Relaxed structures from a DFT study of Y on Ru's site at the coherent twin boundary on (10-12) in Ru (P63/mmc)

They can include metastable forms and reference structures, such as a clean host or a free molecule. Learned potentials proposed many of the starting structures, and made any amorphous part.

A guest at one site (Ru263Y), relaxed in r2SCAN:
264
Lattice="8.1128 -6.3332 0 8.1128 6.3332 0 0 0 34.8499" pbc="T T T"
Ru 2.704 -0.4 0.445
Ru 5.409 -0.398 0.447
Ru 8.115 -0.397 0.447
Ru 10.815 -0.397 0.447
Ru 13.521 -0.398 0.447
Ru 8.113 5.933 0.445
Ru 5.409 -4.147 0.963
Ru 8.114 -4.149 0.963
Ru 10.816 -4.149 0.963
Ru 5.408 2.186 0.963
Ru 8.112 2.185 0.966
Ru 10.818 2.185 0.966
Ru 4.054 -2.141 2.004
Ru 6.759 -2.14 1.998
Ru 9.465 -2.135 2.009
Ru 12.171 -2.14 1.998
Ru 6.763 4.192 2.004
Ru 9.465 4.192 2.001
Ru 1.352 0.461 2.549
Ru 4.055 0.451 2.542
Ru 6.761 0.459 2.54
Ru 12.169 0.459 2.54
Ru 14.875 0.451 2.542
Ru 9.465 0.456 2.552
Ru 5.408 -3.86 3.589
Ru 8.115 -3.859 3.599
Ru 10.815 -3.859 3.599
Ru 5.409 2.473 3.589
Ru 8.113 2.471 3.599
Ru 10.817 2.471 3.599
Ru 2.705 -1.269 4.09
Ru 5.407 -1.268 4.089
Ru 8.115 -1.273 4.079
Ru 10.815 -1.273 4.079
Ru 13.523 -1.268 4.089
Ru 8.112 5.064 4.09
Ru 1.352 0.719 5.172
Ru 4.053 0.718 5.176
Ru 6.761 0.722 5.172
Ru 9.465 0.694 5.221
Ru 12.169 0.722 5.172
Ru 14.877 0.718 5.176
Ru 4.062 -3.032 5.693
Ru 6.756 -3.049 5.682
Ru 9.465 -3.025 5.725
Ru 12.174 -3.049 5.682
Ru 6.756 3.301 5.693
Ru 9.465 3.294 5.704
Ru 8.043 -1.061 6.632
Ru 10.887 -1.061 6.632
Ru 2.7 -1.034 6.68
Ru 5.395 -1.044 6.667
Ru 13.535 -1.044 6.667
Ru 8.117 5.3 6.68
Ru 8.115 -4.666 7.31
Ru 2.702 1.668 7.31
Ru 5.399 1.718 7.327
Ru 13.531 1.718 7.327
Ru 8.056 1.772 7.301
Ru 10.874 1.772 7.301
Ru 9.465 -2.894 8.64
Ru 4.082 -2.713 8.64
Ru 6.799 -2.723 8.64
Ru 12.131 -2.723 8.64
Ru 1.352 -0.174 8.64
Ru 4.06 -0.15 8.64
Ru 14.87 -0.15 8.64
Ru 6.637 -0.14 8.64
Y 9.465 -0.148 8.64
Ru 12.293 -0.14 8.64
Ru 6.735 3.62 8.64
Ru 9.465 3.575 8.64
Ru 8.115 -4.666 9.97
Ru 2.702 1.668 9.97
Ru 5.399 1.718 9.953
Ru 13.531 1.718 9.953
Ru 8.056 1.772 9.978
Ru 10.874 1.772 9.978
Ru 8.043 -1.061 10.647
Ru 10.887 -1.061 10.647
Ru 2.7 -1.034 10.6
Ru 5.395 -1.044 10.612
Ru 13.535 -1.044 10.612
Ru 8.117 5.3 10.6
Ru 4.062 -3.032 11.587
Ru 6.756 -3.049 11.597
Ru 9.465 -3.025 11.554
Ru 12.174 -3.049 11.597
Ru 6.756 3.301 11.587
Ru 9.465 3.294 11.575
Ru 1.352 0.719 12.108
Ru 4.053 0.718 12.103
Ru 6.761 0.722 12.108
Ru 9.465 0.694 12.058
Ru 12.169 0.722 12.108
Ru 14.877 0.718 12.103
Ru 2.705 -1.269 13.189
Ru 5.407 -1.268 13.19
Ru 8.115 -1.273 13.2
Ru 10.815 -1.273 13.2
Ru 13.523 -1.268 13.19
Ru 8.112 5.064 13.189
Ru 5.408 -3.86 13.691
Ru 8.115 -3.859 13.68
Ru 10.815 -3.859 13.68
Ru 5.409 2.473 13.691
Ru 8.113 2.471 13.68
Ru 10.817 2.471 13.68
Ru 1.352 0.461 14.73
Ru 4.055 0.451 14.737
Ru 6.761 0.459 14.739
Ru 9.465 0.456 14.727
Ru 12.169 0.459 14.739
Ru 14.875 0.451 14.737
Ru 4.054 -2.141 15.276
Ru 6.759 -2.14 15.281
Ru 9.465 -2.135 15.27
Ru 12.171 -2.14 15.281
Ru 6.763 4.192 15.276
Ru 9.465 4.192 15.279
Ru 5.409 -4.147 16.317
Ru 8.114 -4.149 16.317
Ru 10.816 -4.149 16.317
Ru 5.408 2.186 16.317
Ru 8.112 2.185 16.314
Ru 10.818 2.185 16.314
Ru 2.704 -0.4 16.834
Ru 5.409 -0.398 16.832
Ru 8.115 -0.397 16.832
Ru 10.815 -0.397 16.832
Ru 13.521 -0.398 16.832
Ru 8.113 5.933 16.834
Ru 4.056 -2.419 17.898
Ru 6.761 -2.416 17.897
Ru 9.465 -2.419 17.895
Ru 12.169 -2.416 17.897
Ru 6.761 3.914 17.898
Ru 9.465 3.918 17.895
Ru 6.761 -5.002 18.416
Ru 9.465 -5.003 18.416
Ru 4.056 1.331 18.416
Ru 6.761 1.332 18.415
Ru 9.465 1.332 18.417
Ru 12.169 1.332 18.415
Ru 2.704 -0.678 19.453
Ru 5.409 -0.676 19.452
Ru 8.112 -0.677 19.453
Ru 10.817 -0.677 19.453
Ru 13.521 -0.676 19.452
Ru 8.113 5.655 19.453
Ru 5.409 -3.271 19.992
Ru 8.113 -3.271 19.992
Ru 10.817 -3.271 19.992
Ru 5.408 3.063 19.992
Ru 8.113 3.063 19.992
Ru 10.816 3.063 19.992
Ru 4.057 1.045 21.048
Ru 6.761 1.044 21.048
Ru 9.465 1.044 21.049
Ru 12.169 1.044 21.048
Ru 14.873 1.045 21.048
Ru 1.352 1.043 21.05
Ru 4.056 -1.545 21.543
Ru 6.761 -1.545 21.542
Ru 9.465 -1.546 21.541
Ru 12.169 -1.545 21.542
Ru 6.761 4.788 21.543
Ru 9.465 4.789 21.541
Ru 5.409 -3.535 22.62
Ru 8.113 -3.535 22.619
Ru 10.817 -3.535 22.619
Ru 5.408 2.798 22.62
Ru 8.113 2.798 22.619
Ru 10.817 2.798 22.619
Ru 8.112 -6.116 23.151
Ru 2.705 0.217 23.151
Ru 5.408 0.217 23.15
Ru 8.113 0.217 23.151
Ru 10.817 0.217 23.151
Ru 13.522 0.217 23.15
Ru 4.056 -1.779 24.117
Ru 6.761 -1.78 24.118
Ru 9.465 -1.779 24.117
Ru 12.169 -1.78 24.118
Ru 6.761 4.554 24.117
Ru 9.465 4.553 24.118
Ru 6.761 -4.51 24.756
Ru 9.465 -4.51 24.756
Ru 4.056 1.824 24.756
Ru 6.761 1.822 24.757
Ru 9.465 1.824 24.756
Ru 12.169 1.822 24.757
Ru 5.408 -2.659 26.065
Ru 8.113 -2.659 26.065
Ru 10.817 -2.659 26.065
Ru 2.704 -0.07 26.065
Ru 5.408 -0.071 26.065
Ru 8.113 -0.07 26.065
Ru 10.817 -0.07 26.065
Ru 13.522 -0.071 26.065
Ru 5.409 3.674 26.065
Ru 8.112 3.674 26.065
Ru 10.818 3.674 26.065
Ru 8.113 6.263 26.065
Ru 6.761 -4.51 27.373
Ru 9.465 -4.51 27.373
Ru 4.056 1.824 27.373
Ru 6.761 1.822 27.372
Ru 9.465 1.824 27.373
Ru 12.169 1.822 27.372
Ru 4.056 -1.779 28.012
Ru 6.761 -1.78 28.011
Ru 9.465 -1.779 28.012
Ru 12.169 -1.78 28.011
Ru 6.761 4.554 28.012
Ru 9.465 4.553 28.011
Ru 8.112 -6.116 28.978
Ru 2.705 0.217 28.978
Ru 5.408 0.217 28.979
Ru 8.113 0.217 28.978
Ru 10.817 0.217 28.978
Ru 13.522 0.217 28.979
Ru 5.409 -3.535 29.509
Ru 8.113 -3.535 29.51
Ru 10.817 -3.535 29.51
Ru 5.408 2.798 29.509
Ru 8.113 2.798 29.51
Ru 10.817 2.798 29.51
Ru 4.056 -1.545 30.587
Ru 6.761 -1.545 30.587
Ru 9.465 -1.546 30.588
Ru 12.169 -1.545 30.587
Ru 6.761 4.788 30.587
Ru 9.465 4.789 30.588
Ru 1.352 1.043 31.079
Ru 4.057 1.045 31.081
Ru 6.761 1.044 31.081
Ru 9.465 1.044 31.08
Ru 12.169 1.044 31.081
Ru 14.873 1.045 31.081
Ru 5.409 -3.271 32.137
Ru 8.113 -3.271 32.137
Ru 10.817 -3.271 32.137
Ru 5.408 3.063 32.137
Ru 8.113 3.063 32.138
Ru 10.816 3.063 32.138
Ru 2.704 -0.678 32.676
Ru 5.409 -0.676 32.677
Ru 8.112 -0.677 32.676
Ru 10.817 -0.677 32.676
Ru 13.521 -0.676 32.677
Ru 8.113 5.655 32.676
Ru 6.761 -5.002 33.713
Ru 9.465 -5.003 33.713
Ru 4.056 1.331 33.713
Ru 6.761 1.332 33.714
Ru 9.465 1.332 33.712
Ru 12.169 1.332 33.714
Ru 4.056 -2.419 34.231
Ru 6.761 -2.416 34.232
Ru 9.465 -2.419 34.234
Ru 12.169 -2.416 34.232
Ru 6.761 3.914 34.231
Ru 9.465 3.918 34.234

A guest at one site (Ru263Y), relaxed in r2SCAN:
264
Lattice="8.1128 -6.3332 0 8.1128 6.3332 0 0 0 34.8499" pbc="T T T"
Ru 2.705 -0.402 0.441
Ru 5.408 -0.396 0.445
Ru 8.111 -0.396 0.447
Ru 10.819 -0.396 0.447
Ru 13.522 -0.396 0.445
Ru 8.112 5.931 0.441
Ru 5.41 -4.144 0.964
Ru 8.112 -4.148 0.957
Ru 10.818 -4.148 0.957
Ru 5.407 2.189 0.964
Ru 8.113 2.185 0.96
Ru 10.817 2.185 0.96
Ru 4.056 -2.139 1.999
Ru 6.76 -2.135 1.996
Ru 9.465 -2.142 1.998
Ru 12.17 -2.135 1.996
Ru 6.761 4.194 1.999
Ru 9.465 4.201 2.005
Ru 1.352 0.458 2.54
Ru 4.059 0.456 2.543
Ru 6.758 0.459 2.538
Ru 9.465 0.458 2.542
Ru 12.172 0.459 2.538
Ru 14.871 0.456 2.543
Ru 5.408 -3.86 3.599
Ru 8.103 -3.863 3.58
Ru 10.827 -3.863 3.58
Ru 5.409 2.473 3.599
Ru 8.11 2.476 3.593
Ru 10.82 2.476 3.593
Ru 2.708 -1.271 4.091
Ru 5.415 -1.273 4.094
Ru 8.111 -1.269 4.084
Ru 10.819 -1.269 4.084
Ru 13.515 -1.273 4.094
Ru 8.11 5.062 4.091
Ru 4.07 0.717 5.149
Ru 14.86 0.717 5.149
Ru 1.352 0.732 5.166
Ru 6.763 0.727 5.166
Ru 9.465 0.725 5.168
Ru 12.167 0.727 5.166
Ru 9.465 -3.031 5.642
Ru 4.062 -3.032 5.704
Ru 6.777 -3.031 5.718
Ru 12.153 -3.031 5.718
Ru 6.755 3.301 5.704
Ru 9.465 3.31 5.7
Ru 2.703 -1.048 6.681
Ru 5.422 -1.041 6.681
Ru 8.099 -0.983 6.652
Ru 10.831 -0.983 6.652
Ru 13.508 -1.041 6.681
Ru 8.115 5.285 6.681
Ru 8.057 -4.769 7.211
Ru 2.76 1.564 7.211
Ru 5.405 1.689 7.321
Ru 8.118 1.725 7.32
Ru 10.812 1.725 7.32
Ru 13.525 1.689 7.321
Ru 4.052 -2.762 8.64
Y 9.465 -2.768 8.64
Ru 6.679 -2.723 8.64
Ru 12.25 -2.723 8.64
Ru 4.058 -0.184 8.64
Ru 14.872 -0.184 8.64
Ru 1.352 -0.146 8.64
Ru 6.781 -0.142 8.64
Ru 9.465 -0.089 8.64
Ru 12.149 -0.142 8.64
Ru 6.766 3.571 8.64
Ru 9.465 3.596 8.64
Ru 5.405 1.689 9.958
Ru 8.118 1.725 9.96
Ru 10.812 1.725 9.96
Ru 13.525 1.689 9.958
Ru 8.057 -4.769 10.068
Ru 2.76 1.564 10.068
Ru 2.703 -1.048 10.598
Ru 5.422 -1.041 10.599
Ru 8.099 -0.983 10.627
Ru 10.831 -0.983 10.627
Ru 13.508 -1.041 10.599
Ru 8.115 5.285 10.598
Ru 4.062 -3.032 11.576
Ru 6.777 -3.031 11.561
Ru 9.465 -3.031 11.637
Ru 12.153 -3.031 11.561
Ru 6.755 3.301 11.576
Ru 9.465 3.31 11.579
Ru 1.352 0.732 12.113
Ru 4.07 0.717 12.13
Ru 6.763 0.727 12.113
Ru 9.465 0.725 12.111
Ru 12.167 0.727 12.113
Ru 14.86 0.717 12.13
Ru 2.708 -1.271 13.188
Ru 5.415 -1.273 13.185
Ru 8.111 -1.269 13.196
Ru 10.819 -1.269 13.196
Ru 13.515 -1.273 13.185
Ru 8.11 5.062 13.188
Ru 5.408 -3.86 13.68
Ru 8.103 -3.863 13.699
Ru 10.827 -3.863 13.699
Ru 5.409 2.473 13.68
Ru 8.11 2.476 13.687
Ru 10.82 2.476 13.687
Ru 1.352 0.458 14.74
Ru 4.059 0.456 14.736
Ru 6.758 0.459 14.741
Ru 9.465 0.458 14.737
Ru 12.172 0.459 14.741
Ru 14.871 0.456 14.736
Ru 4.056 -2.139 15.28
Ru 6.76 -2.135 15.283
Ru 9.465 -2.142 15.281
Ru 12.17 -2.135 15.283
Ru 6.761 4.194 15.28
Ru 9.465 4.201 15.274
Ru 5.41 -4.144 16.315
Ru 8.112 -4.148 16.322
Ru 10.818 -4.148 16.322
Ru 5.407 2.189 16.315
Ru 8.113 2.185 16.319
Ru 10.817 2.185 16.319
Ru 2.705 -0.402 16.839
Ru 5.408 -0.396 16.835
Ru 8.111 -0.396 16.833
Ru 10.819 -0.396 16.833
Ru 13.522 -0.396 16.835
Ru 8.112 5.931 16.839
Ru 4.057 -2.415 17.898
Ru 6.761 -2.417 17.902
Ru 9.465 -2.417 17.9
Ru 12.169 -2.417 17.902
Ru 6.76 3.918 17.898
Ru 9.465 3.917 17.9
Ru 6.76 -5 18.419
Ru 9.465 -5.004 18.421
Ru 4.057 1.333 18.419
Ru 6.761 1.333 18.418
Ru 9.465 1.336 18.415
Ru 12.169 1.333 18.418
Ru 2.705 -0.677 19.456
Ru 5.408 -0.676 19.455
Ru 8.113 -0.676 19.456
Ru 10.817 -0.676 19.456
Ru 13.522 -0.676 19.455
Ru 8.112 5.657 19.456
Ru 5.409 -3.27 19.995
Ru 8.113 -3.27 19.995
Ru 10.817 -3.27 19.995
Ru 5.408 3.063 19.995
Ru 8.112 3.063 19.994
Ru 10.818 3.063 19.994
Ru 6.761 1.046 21.049
Ru 9.465 1.045 21.049
Ru 12.169 1.046 21.049
Ru 1.352 1.046 21.05
Ru 4.057 1.044 21.051
Ru 14.873 1.044 21.051
Ru 4.057 -1.544 21.544
Ru 6.761 -1.545 21.544
Ru 9.465 -1.544 21.544
Ru 12.169 -1.545 21.544
Ru 6.76 4.789 21.544
Ru 9.465 4.789 21.544
Ru 5.408 -3.534 22.621
Ru 8.113 -3.534 22.621
Ru 10.817 -3.534 22.621
Ru 5.409 2.799 22.621
Ru 8.112 2.799 22.621
Ru 10.818 2.799 22.621
Ru 8.113 -6.115 23.152
Ru 2.704 0.218 23.152
Ru 5.408 0.218 23.152
Ru 8.113 0.217 23.152
Ru 10.817 0.217 23.152
Ru 13.522 0.218 23.152
Ru 4.056 -1.779 24.119
Ru 6.761 -1.778 24.118
Ru 9.465 -1.778 24.119
Ru 12.169 -1.778 24.118
Ru 6.761 4.554 24.119
Ru 9.465 4.555 24.118
Ru 6.761 -4.51 24.757
Ru 9.465 -4.508 24.756
Ru 4.056 1.824 24.757
Ru 6.761 1.824 24.756
Ru 9.465 1.824 24.757
Ru 12.169 1.824 24.756
Ru 5.409 -2.658 26.065
Ru 8.112 -2.658 26.065
Ru 10.818 -2.658 26.065
Ru 2.704 -0.07 26.065
Ru 5.409 -0.069 26.065
Ru 8.113 -0.07 26.065
Ru 10.817 -0.07 26.065
Ru 13.521 -0.069 26.065
Ru 5.408 3.675 26.065
Ru 8.113 3.675 26.065
Ru 10.817 3.675 26.065
Ru 8.113 6.264 26.065
Ru 6.761 -4.51 27.372
Ru 9.465 -4.508 27.373
Ru 4.056 1.824 27.372
Ru 6.761 1.824 27.373
Ru 9.465 1.824 27.372
Ru 12.169 1.824 27.373
Ru 4.056 -1.779 28.01
Ru 6.761 -1.778 28.011
Ru 9.465 -1.778 28.01
Ru 12.169 -1.778 28.011
Ru 6.761 4.554 28.01
Ru 9.465 4.555 28.011
Ru 8.113 -6.115 28.977
Ru 2.704 0.218 28.977
Ru 5.408 0.218 28.977
Ru 8.113 0.217 28.977
Ru 10.817 0.217 28.977
Ru 13.522 0.218 28.977
Ru 5.408 -3.534 29.508
Ru 8.113 -3.534 29.508
Ru 10.817 -3.534 29.508
Ru 5.409 2.799 29.508
Ru 8.112 2.799 29.509
Ru 10.818 2.799 29.509
Ru 4.057 -1.544 30.586
Ru 6.761 -1.545 30.585
Ru 9.465 -1.544 30.585
Ru 12.169 -1.545 30.585
Ru 6.76 4.789 30.586
Ru 9.465 4.789 30.585
Ru 1.352 1.046 31.079
Ru 4.057 1.044 31.079
Ru 6.761 1.046 31.08
Ru 9.465 1.045 31.08
Ru 12.169 1.046 31.08
Ru 14.873 1.044 31.079
Ru 5.409 -3.27 32.134
Ru 8.113 -3.27 32.134
Ru 10.817 -3.27 32.134
Ru 5.408 3.063 32.134
Ru 8.112 3.063 32.136
Ru 10.818 3.063 32.136
Ru 2.705 -0.677 32.673
Ru 5.408 -0.676 32.674
Ru 8.113 -0.676 32.674
Ru 10.817 -0.676 32.674
Ru 13.522 -0.676 32.674
Ru 8.112 5.657 32.673
Ru 6.76 -5 33.71
Ru 9.465 -5.004 33.709
Ru 4.057 1.333 33.71
Ru 6.761 1.333 33.711
Ru 9.465 1.336 33.714
Ru 12.169 1.333 33.711
Ru 4.057 -2.415 34.231
Ru 6.761 -2.417 34.227
Ru 9.465 -2.417 34.229
Ru 12.169 -2.417 34.227
Ru 6.76 3.918 34.231
Ru 9.465 3.917 34.229

A guest at one site (Ru263Y), relaxed in r2SCAN:
264
Lattice="8.1128 -6.3332 0 8.1128 6.3332 0 0 0 34.8499" pbc="T T T"
Ru 2.707 -0.412 0.434
Ru 5.409 -0.412 0.443
Ru 8.113 -0.409 0.443
Ru 10.817 -0.412 0.443
Ru 13.519 -0.412 0.434
Ru 8.113 5.923 0.441
Ru 5.409 -4.156 0.945
Ru 10.817 -4.156 0.945
Ru 8.113 -4.158 0.957
Ru 5.41 2.169 0.958
Ru 8.113 2.178 0.967
Ru 10.816 2.169 0.958
Ru 4.054 -2.154 1.984
Ru 6.76 -2.15 1.996
Ru 9.465 -2.15 1.996
Ru 12.171 -2.154 1.984
Ru 6.763 4.181 1.996
Ru 9.463 4.181 1.996
Ru 1.351 0.438 2.519
Ru 4.065 0.439 2.541
Ru 6.758 0.445 2.537
Ru 9.468 0.445 2.537
Ru 12.161 0.439 2.541
Ru 14.875 0.438 2.519
Ru 5.389 -3.886 3.557
Ru 8.113 -3.886 3.582
Ru 10.836 -3.886 3.557
Ru 5.415 2.461 3.602
Ru 8.113 2.456 3.595
Ru 10.81 2.461 3.602
Ru 2.709 -1.295 4.077
Ru 5.401 -1.283 4.094
Ru 8.113 -1.286 4.104
Ru 10.825 -1.283 4.094
Ru 13.516 -1.295 4.077
Ru 8.113 5.051 4.111
Ru 1.386 0.675 5.118
Ru 14.84 0.675 5.118
Ru 4.063 0.701 5.173
Ru 6.767 0.699 5.186
Ru 9.458 0.699 5.186
Ru 12.163 0.701 5.173
Ru 6.689 -3.003 5.589
Ru 9.537 -3.003 5.589
Ru 4.058 -3.038 5.697
Ru 12.168 -3.038 5.697
Ru 6.766 3.281 5.691
Ru 9.46 3.281 5.691
Ru 8.113 -1.1 6.701
Ru 2.698 -1.032 6.669
Ru 5.414 -1.04 6.701
Ru 10.811 -1.04 6.701
Ru 13.527 -1.032 6.669
Ru 8.113 5.244 6.695
Y 8.113 -4.488 7.332
Ru 2.803 1.694 7.332
Ru 5.406 1.7 7.331
Ru 8.113 1.717 7.341
Ru 10.82 1.7 7.331
Ru 13.423 1.694 7.332
Ru 4.039 -0.169 8.649
Ru 12.187 -0.169 8.649
Ru 6.788 -0.118 8.639
Ru 9.437 -0.118 8.639
Ru 4.035 -2.76 8.653
Ru 12.191 -2.76 8.653
Ru 1.403 -0.177 8.655
Ru 14.822 -0.177 8.655
Ru 6.768 3.569 8.663
Ru 9.458 3.569 8.663
Ru 6.687 -2.633 8.862
Ru 9.539 -2.633 8.862
Ru 2.703 1.689 9.963
Ru 5.406 1.694 9.974
Ru 8.113 1.709 9.968
Ru 10.82 1.694 9.974
Ru 13.522 1.689 9.963
Ru 8.113 -4.705 10.094
Ru 2.71 -1.021 10.625
Ru 5.426 -0.995 10.612
Ru 8.113 -1.024 10.606
Ru 10.8 -0.995 10.612
Ru 13.516 -1.021 10.625
Ru 8.113 5.329 10.592
Ru 4.062 -3.017 11.576
Ru 6.751 -3.014 11.583
Ru 9.475 -3.014 11.583
Ru 12.164 -3.017 11.576
Ru 6.762 3.321 11.568
Ru 9.463 3.321 11.568
Ru 1.366 0.724 12.137
Ru 4.054 0.739 12.111
Ru 6.757 0.745 12.12
Ru 9.469 0.745 12.12
Ru 12.172 0.739 12.111
Ru 14.86 0.724 12.137
Ru 2.708 -1.256 13.188
Ru 5.407 -1.253 13.189
Ru 8.113 -1.256 13.182
Ru 10.818 -1.253 13.189
Ru 13.518 -1.256 13.188
Ru 8.113 5.069 13.19
Ru 5.406 -3.841 13.689
Ru 8.113 -3.849 13.69
Ru 10.819 -3.841 13.689
Ru 5.411 2.485 13.68
Ru 8.113 2.495 13.676
Ru 10.815 2.485 13.68
Ru 1.353 0.466 14.747
Ru 4.057 0.465 14.742
Ru 6.762 0.468 14.74
Ru 9.464 0.468 14.74
Ru 12.169 0.465 14.742
Ru 14.872 0.466 14.747
Ru 4.057 -2.126 15.279
Ru 6.761 -2.129 15.278
Ru 9.465 -2.129 15.278
Ru 12.169 -2.126 15.279
Ru 6.761 4.204 15.281
Ru 9.465 4.204 15.281
Ru 5.409 -4.136 16.318
Ru 8.113 -4.137 16.316
Ru 10.817 -4.136 16.318
Ru 5.408 2.2 16.312
Ru 8.113 2.194 16.318
Ru 10.817 2.2 16.312
Ru 2.705 -0.387 16.834
Ru 5.409 -0.387 16.834
Ru 8.113 -0.384 16.83
Ru 10.817 -0.387 16.834
Ru 13.521 -0.387 16.834
Ru 8.113 5.942 16.837
Ru 4.056 -2.41 17.899
Ru 6.761 -2.408 17.897
Ru 9.465 -2.408 17.897
Ru 12.17 -2.41 17.899
Ru 6.76 3.925 17.897
Ru 9.466 3.925 17.897
Ru 6.761 -4.994 18.418
Ru 9.465 -4.994 18.418
Ru 4.057 1.338 18.417
Ru 6.76 1.338 18.416
Ru 9.465 1.338 18.416
Ru 12.168 1.338 18.417
Ru 2.704 -0.671 19.454
Ru 5.409 -0.669 19.451
Ru 8.113 -0.67 19.454
Ru 10.817 -0.669 19.451
Ru 13.522 -0.671 19.454
Ru 8.113 5.664 19.454
Ru 5.409 -3.264 19.993
Ru 8.113 -3.263 19.991
Ru 10.817 -3.264 19.993
Ru 5.408 3.07 19.991
Ru 8.113 3.069 19.993
Ru 10.818 3.07 19.991
Ru 1.352 1.05 21.048
Ru 14.874 1.05 21.048
Ru 4.057 1.05 21.048
Ru 6.76 1.05 21.047
Ru 9.465 1.05 21.047
Ru 12.169 1.05 21.048
Ru 4.057 -1.54 21.541
Ru 6.761 -1.54 21.541
Ru 9.465 -1.54 21.541
Ru 12.169 -1.54 21.541
Ru 6.761 4.793 21.541
Ru 9.465 4.793 21.541
Ru 5.409 -3.53 22.618
Ru 8.113 -3.531 22.619
Ru 10.817 -3.53 22.618
Ru 5.409 2.802 22.618
Ru 8.113 2.803 22.618
Ru 10.817 2.802 22.618
Ru 8.113 -6.113 23.147
Ru 2.704 0.22 23.149
Ru 5.409 0.221 23.146
Ru 8.113 0.22 23.148
Ru 10.817 0.221 23.146
Ru 13.522 0.22 23.149
Ru 4.056 -1.776 24.116
Ru 6.761 -1.777 24.116
Ru 9.465 -1.777 24.116
Ru 12.169 -1.776 24.116
Ru 6.761 4.557 24.116
Ru 9.465 4.557 24.116
Ru 6.761 -4.511 24.754
Ru 9.465 -4.511 24.754
Ru 4.056 1.822 24.754
Ru 6.761 1.822 24.754
Ru 9.465 1.822 24.754
Ru 12.169 1.822 24.754
Ru 5.409 -2.661 26.06
Ru 8.113 -2.661 26.06
Ru 10.817 -2.661 26.06
Ru 2.704 -0.073 26.06
Ru 5.408 -0.073 26.064
Ru 8.113 -0.072 26.059
Ru 10.817 -0.073 26.064
Ru 13.521 -0.073 26.06
Ru 5.409 3.671 26.06
Ru 8.113 3.672 26.06
Ru 10.817 3.671 26.06
Ru 8.113 6.261 26.064
Ru 6.76 -4.513 27.369
Ru 9.465 -4.513 27.369
Ru 4.056 1.82 27.369
Ru 6.761 1.82 27.369
Ru 9.465 1.82 27.369
Ru 12.169 1.82 27.369
Ru 4.056 -1.786 28.006
Ru 6.761 -1.787 28.007
Ru 9.465 -1.787 28.007
Ru 12.169 -1.786 28.006
Ru 6.76 4.547 28.007
Ru 9.465 4.547 28.007
Ru 8.113 -6.124 28.971
Ru 2.704 0.21 28.972
Ru 5.409 0.209 28.971
Ru 8.113 0.211 28.974
Ru 10.817 0.209 28.971
Ru 13.521 0.21 28.972
Ru 5.409 -3.543 29.504
Ru 8.113 -3.542 29.504
Ru 10.817 -3.543 29.504
Ru 5.409 2.791 29.505
Ru 8.113 2.79 29.503
Ru 10.817 2.791 29.505
Ru 4.057 -1.553 30.581
Ru 6.761 -1.554 30.582
Ru 9.464 -1.554 30.582
Ru 12.169 -1.553 30.581
Ru 6.761 4.779 30.58
Ru 9.465 4.779 30.58
Ru 1.352 1.035 31.073
Ru 4.057 1.036 31.074
Ru 6.76 1.034 31.075
Ru 9.465 1.034 31.075
Ru 12.169 1.036 31.074
Ru 14.873 1.035 31.073
Ru 5.409 -3.28 32.131
Ru 8.113 -3.279 32.13
Ru 10.817 -3.28 32.131
Ru 5.409 3.053 32.129
Ru 8.113 3.053 32.132
Ru 10.817 3.053 32.129
Ru 2.703 -0.687 32.668
Ru 5.41 -0.689 32.669
Ru 8.113 -0.682 32.673
Ru 10.816 -0.689 32.669
Ru 13.523 -0.687 32.668
Ru 8.113 5.645 32.669
Ru 6.762 -5.014 33.702
Ru 9.464 -5.014 33.702
Ru 4.058 1.319 33.704
Ru 6.762 1.32 33.707
Ru 9.464 1.32 33.707
Ru 12.168 1.319 33.704
Ru 4.055 -2.431 34.222
Ru 6.761 -2.429 34.225
Ru 9.465 -2.429 34.225
Ru 12.17 -2.431 34.222
Ru 6.761 3.901 34.223
Ru 9.465 3.901 34.223
